Relaxed structures: amorphous Fe81B13Co6

A learned potential made each cell by melting and quenching, and DFT then relaxed it at 0 K.

A cell of the glass, with its volume free (B14Co6Fe84), relaxed in r2SCAN:
104
Lattice="10.4557 0 0 0 10.4557 0 0 0 10.4557" pbc="T T T"
Fe 2.687 9.606 0.036
Fe 0.071 5.528 0.199
Fe 10.432 8.919 0.162
Fe 9.222 0.612 0.418
Co 5.258 0.424 0.711
Fe 7.432 8.817 0.737
B 0.575 1.942 1.061
B 3.272 7.522 1.065
Fe 2.264 5.408 1.152
B 7.519 6.652 1.181
Fe 6.296 4.928 1.298
Fe 5.167 2.665 1.425
Co 9.429 7.29 1.515
Fe 1.158 0.113 1.7
Fe 7.351 0.939 1.786
Fe 2.526 2.938 1.831
Fe 5.312 7.143 1.81
Fe 8.134 3.207 1.876
Fe 0.117 3.783 2.122
Fe 1.372 8.229 2.056
Fe 3.42 0.893 2.263
Fe 3.814 9.067 2.309
Fe 4.169 4.683 2.388
Fe 9.017 9.458 2.497
Fe 9.743 1.485 2.688
Fe 0.616 6.121 2.715
Fe 6.305 9.578 2.819
Fe 8.618 5.391 2.993
Fe 7.357 7.435 3.092
Fe 3.185 6.692 3.185
Fe 5.536 1.271 3.42
Fe 6.43 3.637 3.405
Fe 2.035 4.237 3.716
Fe 1.425 1.809 3.83
Fe 5.509 5.847 3.978
Fe 0.326 10.012 4.042
B 10.445 4.764 4.119
Fe 9.857 7.719 4.146
Fe 5.038 8.278 4.224
Fe 8.038 0.711 4.27
Fe 4.122 3.013 4.262
Fe 9.046 3.202 4.365
Fe 2.33 8.53 4.437
Fe 3.703 0.143 4.509
B 3.663 5.128 4.657
B 8.184 6.885 4.941
Fe 1.556 6.094 5.008
Fe 7.482 8.922 5.006
B 5.936 10.395 4.959
Fe 7.416 4.988 5.184
Fe 6.654 2.359 5.389
Fe 10.364 1.617 5.775
Fe 3.881 6.929 5.759
Fe 2.566 2.249 5.929
Fe 0.621 3.821 5.861
Fe 9.615 5.723 5.913
Fe 6.393 7.046 6.005
Fe 1.644 10.387 5.984
B 8.369 1.519 6.186
Fe 0.747 7.928 6.196
Fe 4.766 1.29 6.323
Fe 5.33 4.4 6.307
Fe 9.489 9.966 6.286
Fe 2.852 4.534 6.511
Fe 4.862 9.225 6.463
Fe 8.392 3.52 6.728
B 2.697 8.698 6.67
Fe 7.038 0.045 6.848
Fe 8.683 7.799 6.916
B 0.977 5.574 7.004
B 0.382 0.506 7.625
Fe 2.517 6.801 7.673
Co 7.629 5.729 7.845
Fe 6.499 2.241 7.901
Fe 5.144 6.582 7.919
Fe 2.676 0.5 8.016
Fe 1.094 2.527 7.956
Fe 3.856 2.789 8.105
Fe 9.037 1.601 8.193
Fe 9.946 4.476 8.309
B 3.97 4.907 8.288
Fe 0.032 6.858 8.345
Fe 6.637 8.494 8.299
Fe 1.142 9.066 8.292
Fe 3.709 8.626 8.474
Fe 4.942 0.282 8.676
B 8.018 3.591 8.722
Co 9.172 9.635 8.698
Fe 1.934 4.943 8.88
Fe 5.914 4.347 9.078
Fe 7.143 0.169 9.523
Fe 8.616 7.367 9.629
Fe 0.773 0.767 9.673
B 5.151 2.191 9.722
Co 6.412 6.68 9.942
Fe 4.062 6.243 10.01
Fe 1.781 7.34 10.045
Fe 9.574 2.911 10.244
Fe 3.136 1.557 10.306
Fe 7.174 2.483 10.257
Co 1.38 3.314 10.27
Fe 3.818 3.922 10.3
Fe 8.208 4.988 10.313
Fe 5.072 8.662 10.4

A cell of the glass, with its volume free (B12Co6Fe79), relaxed in r2SCAN:
97
Lattice="10.2495 0 0 0 10.2495 0 0 0 10.2495" pbc="T T T"
Co 5.136 5.245 0.116
Fe 6.885 10.081 0.073
Fe 9.519 0.287 0.694
Fe 7.698 1.928 0.826
Fe 7.397 5.978 0.775
B 3.089 5.509 0.879
Fe 8.24 8.211 0.865
Fe 3.92 7.382 0.989
Fe 1.738 9.783 0.996
Fe 8.971 3.906 1.217
Fe 4.565 9.822 1.179
Co 6.397 3.844 1.442
Fe 1.208 4.626 1.388
Fe 1.601 7.301 1.4
Fe 1.031 2.223 1.593
Fe 3.708 3.529 1.835
Fe 6.14 7.861 1.918
Fe 9.691 6.214 2.074
Fe 5.523 1.578 2.168
Fe 10.037 8.846 2.261
Fe 7.497 9.919 2.542
B 0.641 0.471 2.586
Fe 3.046 0.995 2.65
Fe 5.035 5.702 2.661
B 7.716 3.088 2.838
Fe 9.082 1.512 2.929
Fe 7.568 5.275 3.078
Fe 2.613 6.078 3.117
Fe 3.946 8.228 3.169
Fe 9.803 3.716 3.346
Fe 1.815 9.26 3.445
Fe 8.389 7.814 3.518
Fe 2.005 3.674 3.603
Fe 5.824 3.528 3.68
B 0.667 5.338 3.756
Fe 5.343 9.993 3.776
Fe 0.557 7.406 4.108
Fe 6.269 7.385 4.195
Fe 6.96 1.442 4.304
Fe 1.246 1.542 4.366
Fe 9.71 10.05 4.527
Fe 4.095 1.954 4.636
Co 3.96 4.428 4.572
B 2.52 7.78 4.778
Fe 9.11 5.852 4.885
B 9.491 2.056 5.047
Fe 7.997 3.537 4.979
Fe 4.22 6.646 5.012
Fe 3.333 9.871 5.109
Fe 7.439 9.43 5.214
Fe 6.21 5.31 5.395
B 9.394 8.079 5.448
Fe 0.217 3.918 5.572
Fe 1.784 5.854 5.55
Fe 2.407 3.27 6.049
Fe 5.262 8.636 5.994
Fe 1.152 9.029 5.969
B 2.6 1.295 6.154
Fe 5.986 3.044 6.181
Fe 5.493 0.672 6.323
Fe 7.651 7.349 6.283
Fe 8.085 1.121 6.416
Fe 0.38 1.135 6.636
Fe 3.182 7.708 6.842
Fe 3.737 5.059 6.892
Fe 10.083 6.648 7.129
Fe 7.905 5.138 7.221
Fe 9.324 9.196 7.265
Fe 9.065 3.071 7.411
Fe 5.668 6.734 7.5
B 2.028 6.158 7.629
Fe 2.961 10.167 7.589
Fe 4.086 2.345 7.672
Fe 0.912 4.437 7.815
Fe 6.905 9.428 7.847
Co 1.804 2.203 8.124
B 4.675 8.589 8.051
Fe 5.492 4.333 8.24
Fe 1.414 8.039 8.247
Fe 6.613 1.851 8.295
Fe 8.099 7.413 8.681
Co 8.769 1.047 8.765
Fe 3.669 6.45 8.947
Fe 0.802 0.075 8.985
Fe 4.928 0.26 8.985
B 6.836 5.805 9.031
B 8.68 9.354 9.319
Fe 9.374 5.366 9.438
Fe 7.519 3.778 9.457
Fe 2.994 3.918 9.536
Fe 3.199 8.874 9.545
Co 1.421 5.971 9.645
Fe 0.022 2.762 9.684
Fe 5.816 7.892 9.729
Fe 10.22 8.04 9.983
Fe 2.938 1.359 10.145
Fe 5.141 2.58 10.107

A cell of the glass, with its volume free (B14Co6Fe83), relaxed in r2SCAN:
103
Lattice="10.4364 0 0 0 10.4364 0 0 0 10.4364" pbc="T T T"
Co 1.314 9.386 0.046
Co 1.389 4.154 0.094
Fe 9.776 0.672 0.234
Fe 9.523 3.325 0.26
Fe 3.616 5.231 0.35
Fe 2.032 7.05 0.362
Fe 9.688 8.322 0.418
Fe 4.423 8.135 0.537
Fe 6.121 10.161 0.646
Fe 3.249 2.7 0.888
Fe 7.282 8.001 0.965
B 8.345 9.904 1.229
Fe 2.056 0.716 1.515
B 0.15 4.856 1.593
Fe 6.063 6.041 1.74
Fe 8.862 6.012 1.896
Fe 8.552 1.584 2.024
Fe 5.747 2.014 2.034
Fe 0.728 2.462 2.011
Fe 7.293 3.824 1.981
Fe 2.479 8.851 2.22
Fe 0.009 10.081 2.241
Fe 4.621 4.27 2.283
Fe 0.603 7.241 2.291
Fe 2.094 4.669 2.375
Fe 4.289 0.109 2.582
Fe 3.563 6.631 2.585
Fe 8.805 8.552 2.773
Fe 5.42 8.314 2.9
B 7.355 7.105 3.028
Fe 7.116 10.389 3.03
Fe 9.482 3.63 3.084
B 0.172 5.383 3.315
Fe 3.341 2.422 3.383
Fe 1.802 0.602 3.865
B 5.548 1.331 3.964
Fe 7.863 5.187 3.992
Fe 5.701 5.997 4.004
Fe 9.83 1.202 4.114
Fe 7.67 2.362 4.26
Fe 5.556 3.48 4.293
Fe 0.685 8.998 4.315
Fe 1.231 3.419 4.363
Fe 3.444 4.752 4.469
Fe 9.623 7.084 4.477
Fe 3.217 8.746 4.492
Fe 1.625 6.385 4.554
B 3.835 6.742 4.677
Fe 7.442 8.337 4.747
B 9.152 9.57 4.674
Fe 5.661 9.887 4.879
Fe 3.83 0.828 5.266
Fe 9.865 4.815 5.302
Fe 5.33 7.71 5.675
B 2.085 10.131 5.761
Fe 7.907 0.258 6.025
Fe 5.924 1.848 5.989
Fe 7.354 4.077 6.075
Fe 0.084 0.171 6.187
Fe 1.84 1.893 6.209
Fe 9.672 2.639 6.232
Fe 5.139 5.343 6.224
Fe 3.865 3.215 6.286
Fe 7.858 6.493 6.257
Fe 1.352 8.343 6.544
Fe 1.795 4.478 6.557
Fe 3.05 6.702 6.632
Fe 9.249 8.534 6.655
B 5.57 0.015 6.842
Fe 3.845 9.236 6.776
B 7.694 2.238 6.973
Fe 0.011 6.276 7.047
B 8.948 4.876 7.255
Fe 6.857 8.841 7.308
B 0.515 1.573 7.747
Fe 4.138 1.279 7.765
Fe 2.063 0.081 7.971
Fe 5.163 7.337 8.013
Fe 5.756 3.182 8.053
Fe 6.803 5.422 8.113
Fe 6.73 0.955 8.282
Co 0.253 3.686 8.271
Co 4.271 5.035 8.337
Fe 9.096 1.49 8.472
Fe 8.171 3.582 8.57
Fe 10.233 9.91 8.556
Fe 1.958 5.645 8.721
Fe 2.965 3.177 8.833
Fe 8.349 7.224 8.803
Fe 0.543 7.723 8.792
Co 2.863 8.342 8.778
Fe 5.063 9.74 8.835
B 3.726 6.714 9.414
B 6.399 8.339 9.52
Fe 7.969 9.752 9.505
Fe 1.21 1.72 9.745
Fe 5.045 1.69 10.014
Fe 10.08 5.742 9.974
Fe 5.782 6.418 9.982
Fe 3.381 0.062 10.235
Fe 7.403 2.167 10.398
Fe 5.615 3.963 10.386
Co 7.786 5.153 10.431

A cell of the glass, with its volume free (B12Co6Fe79), relaxed in r2SCAN:
97
Lattice="10.2482 0 0 0 10.2482 0 0 0 10.2482" pbc="T T T"
Fe 0.701 0.146 0.228
Fe 7.012 1.383 0.287
B 2.798 5.132 0.275
Fe 4.486 1.607 0.416
Fe 0.825 4.252 0.695
Fe 5.773 7.411 0.709
Fe 3.078 7.534 0.727
Fe 8.926 0.013 1.303
B 2.181 9.36 1.25
Co 8.6 3.397 1.433
Fe 4.391 9.423 1.367
Fe 8.194 7.738 1.546
Fe 0.59 8.05 1.545
Fe 4.477 5.536 1.601
Fe 7.188 5.456 1.6
Fe 2.917 3.414 1.661
Fe 0.317 2.098 1.754
Co 2.697 0.978 1.883
Fe 5.887 3.379 1.893
Fe 9.62 5.874 2.071
Fe 6.712 9.641 2.079
Fe 1.979 5.946 2.187
Fe 5.183 1.155 2.703
Fe 7.587 1.708 2.802
Fe 0.842 10.15 2.923
Fe 6.308 7.439 3.122
Fe 2.542 8.529 3.123
Fe 0.529 4.231 3.313
B 3.681 2.277 3.445
Fe 8.66 9.21 3.629
Fe 8.138 3.951 3.683
Fe 3.346 4.299 3.746
Fe 5.794 5.122 3.685
Fe 3.972 6.79 3.706
Fe 0.199 7.56 3.747
Fe 1.679 2.292 3.78
Fe 4.901 9.128 3.851
Fe 9.472 1.256 4.166
Fe 8.172 6.381 4.203
Fe 3.229 0.41 4.427
Fe 5.583 2.812 4.479
Fe 6.745 0.335 4.63
Fe 1.822 6.136 4.689
B 0.145 9.507 4.809
B 10.043 3.067 4.925
Fe 7.278 8.419 5.508
Fe 1.975 8.665 5.546
Fe 7.803 2.353 5.634
Fe 5.628 6.768 5.593
Fe 1.11 1.036 5.685
Fe 6.865 4.559 5.729
Fe 3.4 2.529 5.753
Fe 1.516 3.932 5.809
Fe 4.111 4.953 5.835
Fe 9.677 5.079 5.791
B 3.425 7.094 5.78
Fe 9.803 7.741 5.948
Fe 4.579 8.923 6.225
Co 5.18 1.042 6.283
Fe 9.051 10.228 6.267
Fe 7.739 6.444 6.771
Fe 9.789 2.445 6.947
Fe 2.865 0.183 7.069
Fe 1.834 6.337 7.103
Co 5.564 3.148 7.177
Fe 6.856 10.038 7.216
B 1.903 2.565 7.298
B 4.14 6.557 7.27
Fe 8.289 4.259 7.85
Fe 5.776 5.316 7.895
Fe 8.402 8.408 7.854
Fe 3.052 4.333 7.974
Fe 9.774 6.389 8.03
Fe 5.829 7.836 8.044
Fe 0.777 8.83 7.968
Fe 7.454 1.903 8.053
Co 3.128 8.19 8.173
Fe 0.946 1.059 8.284
Fe 3.751 2.014 8.279
Fe 0.626 4.183 8.295
Fe 5.055 0.012 8.681
Fe 8.969 0.221 8.904
B 5.693 2.271 9.119
Fe 4.124 6.282 9.324
Fe 7.462 6.555 9.332
Fe 2.899 10.113 9.638
Fe 9.51 2.496 9.664
Co 6.994 3.812 9.739
Fe 1.324 6.41 9.653
B 4.533 8.451 9.678
Fe 2.016 2.413 9.934
Fe 4.472 3.86 9.912
Fe 9.558 8.117 9.87
Fe 7.091 9.166 9.874
B 1.499 8.502 9.954
Fe 9.142 5.15 10.052
B 5.839 5.407 10.191
